Relaxed point defects in Gd2Mo3O12 (P-421m)

Each is one defect in a periodic cell, named by the atoms that it adds and removes. Nearby atoms may have rearranged, and its site needn't be the most stable one. Unless it was free, the lattice is the bulk crystal's, which may come from another functional.

One interstitial Cl atom (ClGd8Mo12O48, net moment 1 μB), relaxed in r2SCAN with the lattice free:
69
Lattice="-7.3653 -7.3681 -0.0185 -7.3671 7.3698 0.0053 -0.0111 22.0889 -10.7198" pbc="T T T"
Mo -3.752 18.343 -10.718
O -9.569 18.059 -9.761
O -5.146 18.828 -9.752
O -7.009 13.296 -9.675
O -7.594 16.077 -9.735
O -7.178 20.755 -9.691
O -2.415 18.069 -9.605
O -12.319 18.746 -9.646
O -7.611 23.535 -9.643
Gd -8.707 16.98 -7.965
Gd -5.933 12.417 -7.89
Gd -1.417 17.051 -7.858
Gd -6.009 19.837 -7.914
O -9.336 14.702 -7.766
O -3.663 13.047 -7.67
O -12.775 14.741 -7.727
O -3.681 16.398 -7.652
O -6.449 10.071 -7.4
O -8.275 12.02 -7.401
O -1.315 14.759 -7.38
O -11.007 17.029 -7.386
O -6.36 17.514 -7.397
O -8.354 19.304 -7.406
O -11.092 12.414 -7.326
O -6.015 14.694 -7.268
Mo -9.563 13.181 -6.919
Mo -2.1 13.257 -6.904
Mo -5.233 16.213 -6.854
Mo -12.524 16.283 -6.917
O -8.778 16.814 -5.653
O -8.877 9.645 -5.563
O -5.845 12.373 -5.56
O -13.406 12.608 -5.617
O -9.69 5.864 -5.186
O -5.209 8.666 -5.185
O -9.469 13.469 -5.19
O -12.327 8.944 -5.145
Mo -5.912 5.293 -3.876
Mo -1.425 9.413 -3.91
Mo -8.967 9.597 -3.812
Mo -5.748 12.477 -3.815
O -7.299 1.244 -3.446
O -4.555 6.367 -3.38
O -12.015 6.45 -3.357
O -9 3.686 -3.341
O -7.381 6.036 -3.268
O -10.065 8.275 -3.284
O -2.773 8.372 -3.32
O -9.69 11.105 -3.281
O -5.641 3.681 -3.244
O -5.007 10.991 -3.242
O -7.367 9.338 -3.135
O -7.345 12.741 -3.13
Gd -5.075 1.42 -2.795
Gd -9.659 5.934 -2.832
Gd -2.236 6.019 -2.85
Gd -5.094 8.708 -2.82
O -8.638 -0.224 -1.125
O -3.969 2.387 -1.071
O -10.707 4.915 -1.119
O -6.025 7.549 -1.11
O -5.815 0.165 -0.981
O -3.265 5.167 -0.99
O -8.811 6.961 -0.955
O -11.478 2.18 -0.932
Cl -7.372 2.91 -0.815
Mo -10.965 -3.627 -0.023
Mo -7.291 0.043 -0.041
Mo -7.368 7.296 0
